Relaxed structures: Pm-3m SrZrO3(100) on P-6m2 InSe(0001)

5 cells of SrZrO3(100) on 6 of InSe(0001), with [010] along [11-20]; the film is strained by +1.1% and −2.8% in the plane and +0.6% along its normal. The learned potential PET-MAD placed the film on the substrate, for up to three pairs of terminations. DFT then relaxed up to 6 Å on each side of the interface, with the rest of the substrate held and the rest of the film rigid, and the same atoms of each slab alone.

The interface (48 In, 75 O, 48 Se, 25 Sr and 25 Zr atoms), relaxed in r2SCAN+rVV10:
221
Lattice="4.026 0 0 0 20.9196 0 0 0 67.2" pbc="T T F"
Se 0.005 0.007 7.369
Se 2.018 3.493 7.369
Se 0.005 6.98 7.369
Se 2.018 10.467 7.369
Se 0.005 13.953 7.369
Se 2.018 17.44 7.369
In 0.005 2.331 8.641
In 2.018 5.817 8.641
In 0.005 9.304 8.641
In 2.018 12.79 8.641
In 0.005 16.277 8.641
In 2.018 19.764 8.641
In 0 2.324 11.43
In 2.013 5.811 11.43
In 0 9.298 11.43
In 2.013 12.784 11.43
In 0 16.271 11.43
In 2.013 19.757 11.43
Se 0 0 12.698
Se 2.013 3.487 12.698
Se 0 6.973 12.698
Se 2.013 10.46 12.698
Se 0 13.946 12.698
Se 2.013 17.433 12.698
Se 2.013 1.162 15.82
Se 0 4.649 15.82
Se 2.013 8.135 15.82
Se 0 11.622 15.82
Se 2.013 15.109 15.82
Se 0 18.595 15.82
In 0 0 17.088
In 2.013 3.487 17.088
In 0 6.973 17.088
In 2.013 10.46 17.088
In 0 13.946 17.088
In 2.013 17.433 17.088
In 0 0 19.875
In 2.013 3.487 19.875
In 0 6.973 19.875
In 2.013 10.46 19.875
In 0 13.946 19.875
In 2.013 17.433 19.875
Se 2.013 1.162 21.144
Se 0 4.649 21.144
Se 2.013 8.135 21.144
Se 0 11.622 21.144
Se 2.013 15.109 21.144
Se 0 18.595 21.144
Se 0 0 24.265
Se 2.013 3.487 24.265
Se 0 6.973 24.265
Se 2.013 10.46 24.265
Se 0 13.946 24.265
Se 2.013 17.433 24.265
In 0 2.324 25.533
In 2.013 5.811 25.533
In 0 9.298 25.533
In 2.013 12.784 25.533
In 0 16.271 25.533
In 2.013 19.757 25.533
In 0 2.324 28.321
In 2.013 5.811 28.321
In 0 9.298 28.321
In 2.013 12.784 28.321
In 0 16.271 28.321
In 2.013 19.757 28.321
Se 0 0 29.589
Se 2.013 3.487 29.589
Se 0 6.973 29.589
Se 2.013 10.46 29.589
Se 0 13.946 29.589
Se 2.013 17.433 29.589
Se 2.013 1.162 32.71
Se 0 4.649 32.71
Se 2.013 8.135 32.71
Se 0 11.622 32.71
Se 2.013 15.109 32.71
Se 0 18.595 32.71
In 0.003 0.014 33.982
In 2.01 3.495 33.993
In 0.004 6.964 33.957
In 2.01 10.448 33.976
In 0.001 13.945 33.968
In 2.01 17.441 33.985
In 4.018 6.927 36.723
In 0.001 0.081 36.775
In 2.02 3.511 36.783
In 2.022 10.403 36.761
In 3.998 13.922 36.764
In 2.011 17.459 36.785
Se 2.018 8.083 38.03
Se 0.003 11.59 37.993
Se 1.99 15.11 38.042
Se 4.021 18.636 38.012
Se 2.023 1.201 38.09
Se 4.025 4.654 38.069
O 1.562 4.27 40.909
O 1.49 0.243 40.981
O 1.472 9.091 40.992
O 1.54 12.587 40.955
O 1.574 17.447 40.95
Sr 3.547 7.186 41.149
Sr 3.547 15.585 41.105
Sr 3.563 2.779 41.168
Sr 3.552 11.059 41.19
Sr 3.511 19.476 41.211
O 1.531 6.787 42.65
O 1.537 15.155 42.616
Zr 1.54 4.768 42.905
Zr 1.534 13.138 42.893
Zr 1.519 0.565 42.999
O 3.553 4.546 43.022
O 3.552 17.086 43.041
Zr 1.536 17.323 43.04
O 3.531 0.364 43.074
O 1.526 2.583 43.122
O 3.531 8.727 43.06
Zr 1.521 8.976 43.071
O 3.547 12.916 43.074
O 1.532 19.323 43.261
O 1.528 10.97 43.368
O 1.516 0.508 45.114
Sr 3.546 2.767 45.082
O 1.538 4.808 45.054
O 1.516 8.594 45.106
Sr 3.543 11.269 45.089
O 1.533 13.255 45.077
O 1.539 17.01 45.093
Sr 3.538 19.585 45.142
Sr 3.537 6.886 45.23
Sr 3.544 15.248 45.224
Zr 1.529 0.569 47.163
O 3.542 0.569 47.163
O 1.529 2.661 47.163
Zr 1.529 4.753 47.163
O 3.542 4.753 47.163
O 1.529 6.845 47.163
Zr 1.529 8.937 47.163
O 3.542 8.937 47.163
O 1.529 11.029 47.163
Zr 1.529 13.121 47.163
O 3.542 13.121 47.163
O 1.529 15.213 47.163
Zr 1.529 17.305 47.163
O 3.542 17.305 47.163
O 1.529 19.397 47.163
O 1.529 0.569 49.245
Sr 3.542 2.661 49.245
O 1.529 4.753 49.245
Sr 3.542 6.845 49.245
O 1.529 8.937 49.245
Sr 3.542 11.029 49.245
O 1.529 13.121 49.245
Sr 3.542 15.213 49.245
O 1.529 17.305 49.245
Sr 3.542 19.397 49.245
Zr 1.529 0.569 51.328
O 3.542 0.569 51.328
O 1.529 2.661 51.328
Zr 1.529 4.753 51.328
O 3.542 4.753 51.328
O 1.529 6.845 51.328
Zr 1.529 8.937 51.328
O 3.542 8.937 51.328
O 1.529 11.029 51.328
Zr 1.529 13.121 51.328
O 3.542 13.121 51.328
O 1.529 15.213 51.328
Zr 1.529 17.305 51.328
O 3.542 17.305 51.328
O 1.529 19.397 51.328
O 1.529 0.569 53.41
Sr 3.542 2.661 53.41
O 1.529 4.753 53.41
Sr 3.542 6.845 53.41
O 1.529 8.937 53.41
Sr 3.542 11.029 53.41
O 1.529 13.121 53.41
Sr 3.542 15.213 53.41
O 1.529 17.305 53.41
Sr 3.542 19.397 53.41
O 1.534 2.665 55.398
O 1.534 6.849 55.398
O 1.534 11.033 55.398
O 1.534 15.217 55.398
O 1.534 19.401 55.398
Zr 1.529 0.57 55.468
Zr 1.529 4.754 55.468
Zr 1.529 8.938 55.468
Zr 1.529 13.122 55.468
Zr 1.529 17.306 55.468
O 3.543 0.584 55.564
O 3.543 4.768 55.564
O 3.543 8.952 55.564
O 3.543 13.136 55.564
O 3.543 17.32 55.564
O 1.532 0.566 57.564
Sr 3.536 2.657 57.64
O 1.532 4.75 57.564
Sr 3.536 6.84 57.64
O 1.532 8.934 57.564
Sr 3.536 11.024 57.64
O 1.532 13.118 57.564
Sr 3.536 15.208 57.64
O 1.532 17.302 57.564
Sr 3.536 19.392 57.64
O 1.529 2.658 59.339
O 1.529 6.841 59.339
O 1.529 11.025 59.339
O 1.529 15.209 59.339
O 1.529 19.393 59.339
Zr 1.527 0.566 59.54
Zr 1.527 4.75 59.54
Zr 1.527 8.934 59.54
Zr 1.527 13.117 59.54
Zr 1.527 17.301 59.54
O 3.542 0.564 59.802
O 3.542 4.748 59.802
O 3.542 8.932 59.802
O 3.542 13.116 59.802
O 3.542 17.299 59.802

The strained slab of Pm-3m SrZrO3(100) alone (75 O, 25 Sr and 25 Zr atoms), relaxed in r2SCAN+rVV10:
125
Lattice="4.026 0 0 0 20.9196 0 0 0 32" pbc="T T F"
O 1.53 0.258 6.616
O 1.528 4.285 6.561
O 1.524 8.994 6.623
O 1.528 12.546 6.587
O 1.512 17.4 6.586
Sr 3.541 2.785 6.813
Sr 3.542 7.168 6.824
Sr 3.543 11.049 6.791
Sr 3.543 15.578 6.769
Sr 3.554 19.511 6.824
O 1.527 15.131 8.255
O 1.528 6.774 8.353
Zr 1.528 13.112 8.525
Zr 1.53 0.557 8.634
Zr 1.528 4.754 8.556
O 3.542 0.335 8.705
O 3.541 4.529 8.675
O 3.54 8.731 8.703
Zr 1.527 8.964 8.708
O 3.541 12.885 8.689
O 3.538 17.051 8.697
Zr 1.526 17.314 8.675
O 1.528 2.571 8.767
O 1.525 19.309 8.873
O 1.528 10.955 8.997
Sr 3.542 2.77 10.731
O 1.527 4.776 10.704
O 1.526 8.59 10.747
Sr 3.541 11.253 10.721
O 1.528 13.236 10.711
O 1.524 17.004 10.731
O 1.529 0.479 10.752
Sr 3.542 19.578 10.78
Sr 3.54 6.881 10.864
Sr 3.539 15.243 10.861
Zr 1.527 0.557 12.802
O 3.54 0.557 12.802
O 1.527 2.649 12.802
Zr 1.527 4.741 12.802
O 3.54 4.741 12.802
O 1.527 6.833 12.802
Zr 1.527 8.925 12.802
O 3.54 8.925 12.802
O 1.527 11.017 12.802
Zr 1.527 13.109 12.802
O 3.54 13.109 12.802
O 1.527 15.201 12.802
Zr 1.527 17.293 12.802
O 3.54 17.293 12.802
O 1.527 19.385 12.802
O 1.527 0.557 14.884
Sr 3.54 2.649 14.884
O 1.527 4.741 14.884
Sr 3.54 6.833 14.884
O 1.527 8.925 14.884
Sr 3.54 11.017 14.884
O 1.527 13.109 14.884
Sr 3.54 15.201 14.884
O 1.527 17.293 14.884
Sr 3.54 19.385 14.884
Zr 1.527 0.557 16.967
O 3.54 0.557 16.967
O 1.527 2.649 16.967
Zr 1.527 4.741 16.967
O 3.54 4.741 16.967
O 1.527 6.833 16.967
Zr 1.527 8.925 16.967
O 3.54 8.925 16.967
O 1.527 11.017 16.967
Zr 1.527 13.109 16.967
O 3.54 13.109 16.967
O 1.527 15.201 16.967
Zr 1.527 17.293 16.967
O 3.54 17.293 16.967
O 1.527 19.385 16.967
O 1.527 0.557 19.049
Sr 3.54 2.649 19.049
O 1.527 4.741 19.049
Sr 3.54 6.833 19.049
O 1.527 8.925 19.049
Sr 3.54 11.017 19.049
O 1.527 13.109 19.049
Sr 3.54 15.201 19.049
O 1.527 17.293 19.049
Sr 3.54 19.385 19.049
O 1.532 2.653 21.037
O 1.532 6.837 21.037
O 1.532 11.021 21.037
O 1.532 15.204 21.037
O 1.532 19.389 21.037
Zr 1.527 0.558 21.107
Zr 1.527 4.742 21.107
Zr 1.527 8.926 21.107
Zr 1.527 13.11 21.107
Zr 1.527 17.294 21.107
O 3.542 0.572 21.203
O 3.542 4.756 21.203
O 3.542 8.94 21.203
O 3.542 13.123 21.203
O 3.542 17.307 21.203
O 1.531 0.554 23.203
O 1.531 4.738 23.203
O 1.531 8.922 23.203
O 1.531 13.106 23.203
O 1.531 17.29 23.203
Sr 3.535 2.645 23.279
Sr 3.535 6.828 23.279
Sr 3.535 11.012 23.279
Sr 3.535 15.196 23.279
Sr 3.535 19.38 23.279
O 1.528 2.646 24.978
O 1.528 6.829 24.978
O 1.528 11.013 24.978
O 1.528 15.197 24.978
O 1.528 19.381 24.978
Zr 1.526 0.553 25.179
Zr 1.526 4.737 25.179
Zr 1.526 8.921 25.179
Zr 1.526 13.105 25.179
Zr 1.526 17.289 25.179
O 3.54 0.552 25.441
O 3.54 4.736 25.441
O 3.54 8.919 25.441
O 3.54 13.103 25.441
O 3.54 17.287 25.441

The interface (48 In, 75 O, 48 Se, 25 Sr and 25 Zr atoms), relaxed in r2SCAN+rVV10:
221
Lattice="4.026 0 0 0 20.9196 0 0 0 67.2" pbc="T T F"
Se 0.005 0.007 7.443
Se 2.018 3.493 7.443
Se 0.005 6.98 7.443
Se 2.018 10.467 7.443
Se 0.005 13.953 7.443
Se 2.018 17.44 7.443
In 0.005 2.331 8.715
In 2.018 5.817 8.715
In 0.005 9.304 8.715
In 2.018 12.79 8.715
In 0.005 16.277 8.715
In 2.018 19.764 8.715
In 0 2.324 11.505
In 2.013 5.811 11.505
In 0 9.298 11.505
In 2.013 12.784 11.505
In 0 16.271 11.505
In 2.013 19.757 11.505
Se 0 0 12.772
Se 2.013 3.487 12.772
Se 0 6.973 12.772
Se 2.013 10.46 12.772
Se 0 13.946 12.772
Se 2.013 17.433 12.772
Se 2.013 1.162 15.894
Se 0 4.649 15.894
Se 2.013 8.135 15.894
Se 0 11.622 15.894
Se 2.013 15.109 15.894
Se 0 18.595 15.894
In 0 0 17.162
In 2.013 3.487 17.162
In 0 6.973 17.162
In 2.013 10.46 17.162
In 0 13.946 17.162
In 2.013 17.433 17.162
In 0 0 19.95
In 2.013 3.487 19.95
In 0 6.973 19.95
In 2.013 10.46 19.95
In 0 13.946 19.95
In 2.013 17.433 19.95
Se 2.013 1.162 21.218
Se 0 4.649 21.218
Se 2.013 8.135 21.218
Se 0 11.622 21.218
Se 2.013 15.109 21.218
Se 0 18.595 21.218
Se 0 0 24.339
Se 2.013 3.487 24.339
Se 0 6.973 24.339
Se 2.013 10.46 24.339
Se 0 13.946 24.339
Se 2.013 17.433 24.339
In 0 2.324 25.607
In 2.013 5.811 25.607
In 0 9.298 25.607
In 2.013 12.784 25.607
In 0 16.271 25.607
In 2.013 19.757 25.607
In 0 2.324 28.395
In 2.013 5.811 28.395
In 0 9.298 28.395
In 2.013 12.784 28.395
In 0 16.271 28.395
In 2.013 19.757 28.395
Se 0 0 29.663
Se 2.013 3.487 29.663
Se 0 6.973 29.663
Se 2.013 10.46 29.663
Se 0 13.946 29.663
Se 2.013 17.433 29.663
Se 2.013 1.162 32.785
Se 0 4.649 32.785
Se 2.013 8.135 32.785
Se 0 11.622 32.785
Se 2.013 15.109 32.785
Se 0 18.595 32.785
In 0 0.002 34.042
In 0 13.935 34.042
In 2.013 17.432 34.028
In 2.013 3.498 34.053
In 0 6.981 34.057
In 2.013 10.46 34.072
In 0.002 0.029 36.833
In 2.011 3.517 36.849
In 4.023 7.041 36.843
In 0 13.939 36.826
In 2.014 17.364 36.793
In 2.01 10.423 36.875
Se 0 18.575 38.013
Se 2.016 1.18 38.116
Se 4.023 4.682 38.095
Se 4.023 11.613 38.125
Se 2.014 15.105 38.109
Se 2.01 8.123 38.165
O 1.982 10.043 40.849
O 1.983 5.753 40.856
O 1.98 14.031 40.971
O 3.994 20.434 40.981
Zr 3.996 5.756 41.13
O 3.996 7.879 41.086
Zr 3.995 9.989 41.15
O 3.994 16.243 41.136
Zr 3.995 18.336 41.056
Zr 3.993 1.576 41.245
Zr 3.993 14.121 41.222
O 1.982 18.321 41.165
O 1.98 1.67 41.357
O 3.994 3.681 41.539
O 3.994 12.052 41.631
Sr 1.982 7.857 42.895
Sr 1.981 16.351 42.956
Sr 1.981 20.342 42.954
O 3.995 6.019 43.103
O 3.995 9.693 43.111
O 3.995 18.414 43.074
O 3.993 1.21 43.179
Sr 1.981 3.664 43.169
Sr 1.981 12.039 43.219
O 3.993 14.425 43.156
O 1.981 18.273 45.014
O 3.994 3.678 45.076
O 1.981 10.038 45.127
O 3.994 12.037 45.115
Zr 3.994 1.558 45.23
O 1.981 1.721 45.234
O 1.981 5.689 45.155
Zr 3.994 5.789 45.208
Zr 3.994 9.924 45.214
O 1.981 13.991 45.217
Zr 3.994 14.164 45.23
Zr 3.994 18.33 45.212
O 3.994 7.859 45.422
O 3.994 16.24 45.373
O 3.994 20.395 45.429
O 3.994 1.584 47.28
Sr 1.981 3.676 47.28
O 3.994 5.768 47.28
Sr 1.981 7.86 47.28
O 3.994 9.952 47.28
Sr 1.981 12.044 47.28
O 3.994 14.136 47.28
Sr 1.981 16.228 47.28
O 3.994 18.32 47.28
Sr 1.981 20.412 47.28
O 1.981 1.584 49.363
Zr 3.994 1.584 49.363
O 3.994 3.676 49.363
O 1.981 5.768 49.363
Zr 3.994 5.768 49.363
O 3.994 7.86 49.363
O 1.981 9.952 49.363
Zr 3.994 9.952 49.363
O 3.994 12.044 49.363
O 1.981 14.136 49.363
Zr 3.994 14.136 49.363
O 3.994 16.228 49.363
O 1.981 18.32 49.363
Zr 3.994 18.32 49.363
O 3.994 20.412 49.363
O 3.994 1.584 51.445
Sr 1.981 3.676 51.445
O 3.994 5.768 51.445
Sr 1.981 7.86 51.445
O 3.994 9.952 51.445
Sr 1.981 12.044 51.445
O 3.994 14.136 51.445
Sr 1.981 16.228 51.445
O 3.994 18.32 51.445
Sr 1.981 20.412 51.445
O 1.981 1.584 53.528
Zr 3.994 1.584 53.528
O 3.994 3.676 53.528
O 1.981 5.768 53.528
Zr 3.994 5.768 53.528
O 3.994 7.86 53.528
O 1.981 9.952 53.528
Zr 3.994 9.952 53.528
O 3.994 12.044 53.528
O 1.981 14.136 53.528
Zr 3.994 14.136 53.528
O 3.994 16.228 53.528
O 1.981 18.32 53.528
Zr 3.994 18.32 53.528
O 3.994 20.412 53.528
Sr 1.976 3.819 55.547
Sr 1.976 8.003 55.547
Sr 1.976 12.187 55.547
Sr 1.976 16.371 55.547
Sr 1.976 20.555 55.547
O 3.997 1.453 55.595
O 3.997 5.637 55.595
O 3.997 9.821 55.595
O 3.997 14.005 55.595
O 3.997 18.189 55.595
O 1.981 1.347 57.632
O 1.981 5.531 57.632
O 1.981 9.715 57.632
O 1.981 13.899 57.632
O 1.981 18.082 57.632
Zr 3.995 1.59 57.71
O 3.993 3.593 57.67
Zr 3.995 5.774 57.71
O 3.993 7.777 57.67
Zr 3.995 9.958 57.71
O 3.993 11.961 57.67
Zr 3.995 14.142 57.71
O 3.993 16.145 57.67
Zr 3.995 18.326 57.71
O 3.993 20.329 57.67
Sr 1.987 3.891 59.517
Sr 1.987 8.075 59.517
Sr 1.987 12.259 59.517
Sr 1.987 16.443 59.517
Sr 1.987 20.627 59.517
O 3.988 1.306 59.752
O 3.988 5.49 59.752
O 3.988 9.674 59.752
O 3.988 13.858 59.752
O 3.988 18.041 59.752

The strained slab of Pm-3m SrZrO3(100) alone (75 O, 25 Sr and 25 Zr atoms), relaxed in r2SCAN+rVV10:
125
Lattice="4.026 0 0 0 20.9196 0 0 0 32" pbc="T T F"
O 1.982 9.961 6.533
O 1.981 18.359 6.534
O 1.981 1.562 6.567
O 1.981 5.793 6.552
O 1.981 14.125 6.568
Zr 3.994 1.619 6.834
Zr 3.994 5.809 6.818
Zr 3.994 9.983 6.839
Zr 3.994 14.178 6.816
Zr 3.994 18.358 6.832
O 3.995 3.698 6.935
O 3.995 12.068 7.035
O 3.995 16.252 6.977
O 3.995 7.882 7.099
O 3.994 20.436 7.13
Sr 1.982 3.752 8.663
Sr 1.982 12.128 8.694
Sr 1.982 16.275 8.717
O 3.993 1.713 8.81
O 3.993 5.69 8.79
Sr 1.982 7.898 8.783
O 3.993 10.007 8.816
O 3.993 14.188 8.794
O 3.993 18.251 8.804
Sr 1.982 20.471 8.766
O 1.981 1.399 10.845
O 1.981 5.646 10.771
O 1.981 13.987 10.786
O 1.981 18.175 10.826
Zr 3.994 1.602 10.903
Zr 3.994 5.762 10.899
O 3.994 7.821 10.91
O 1.981 9.764 10.874
Zr 3.994 9.964 10.903
Zr 3.994 14.144 10.901
Zr 3.994 18.32 10.9
O 3.994 20.38 10.899
O 3.994 3.651 11.038
O 3.994 12.018 10.976
O 3.994 16.195 10.998
O 3.994 1.608 12.96
Sr 1.981 3.7 12.96
O 3.994 5.792 12.96
Sr 1.981 7.884 12.96
O 3.994 9.976 12.96
Sr 1.981 12.068 12.96
O 3.994 14.16 12.96
Sr 1.981 16.252 12.96
O 3.994 18.343 12.96
Sr 1.981 20.436 12.96
O 1.981 1.608 15.043
Zr 3.994 1.608 15.043
O 3.994 3.7 15.043
O 1.981 5.792 15.043
Zr 3.994 5.792 15.043
O 3.994 7.884 15.043
O 1.981 9.976 15.043
Zr 3.994 9.976 15.043
O 3.994 12.068 15.043
O 1.981 14.16 15.043
Zr 3.994 14.16 15.043
O 3.994 16.252 15.043
O 1.981 18.343 15.043
Zr 3.994 18.343 15.043
O 3.994 20.436 15.043
O 3.994 1.608 17.125
Sr 1.981 3.7 17.125
O 3.994 5.792 17.125
Sr 1.981 7.884 17.125
O 3.994 9.976 17.125
Sr 1.981 12.068 17.125
O 3.994 14.16 17.125
Sr 1.981 16.252 17.125
O 3.994 18.343 17.125
Sr 1.981 20.436 17.125
O 1.981 1.608 19.208
Zr 3.994 1.608 19.208
O 3.994 3.7 19.208
O 1.981 5.792 19.208
Zr 3.994 5.792 19.208
O 3.994 7.884 19.208
O 1.981 9.976 19.208
Zr 3.994 9.976 19.208
O 3.994 12.068 19.208
O 1.981 14.16 19.208
Zr 3.994 14.16 19.208
O 3.994 16.252 19.208
O 1.981 18.343 19.208
Zr 3.994 18.343 19.208
O 3.994 20.436 19.208
Sr 1.976 3.842 21.227
Sr 1.976 8.026 21.227
Sr 1.976 12.21 21.227
Sr 1.976 16.394 21.227
Sr 1.976 20.578 21.227
O 3.996 1.477 21.275
O 3.996 5.66 21.275
O 3.996 9.845 21.275
O 3.996 14.028 21.275
O 3.996 18.212 21.275
O 1.981 1.37 23.312
O 3.993 3.616 23.35
O 1.981 5.554 23.312
O 3.993 7.8 23.35
O 1.981 9.738 23.312
O 3.993 11.984 23.35
O 1.981 13.922 23.312
O 3.993 16.168 23.35
O 1.981 18.106 23.312
O 3.993 20.352 23.35
Zr 3.994 1.613 23.39
Zr 3.994 5.798 23.39
Zr 3.994 9.981 23.39
Zr 3.994 14.165 23.39
Zr 3.994 18.349 23.39
Sr 1.986 3.915 25.197
Sr 1.986 8.099 25.197
Sr 1.986 12.283 25.197
Sr 1.986 16.466 25.197
Sr 1.986 20.65 25.197
O 3.988 1.329 25.432
O 3.988 5.513 25.432
O 3.988 9.697 25.432
O 3.988 13.881 25.432
O 3.988 18.065 25.432
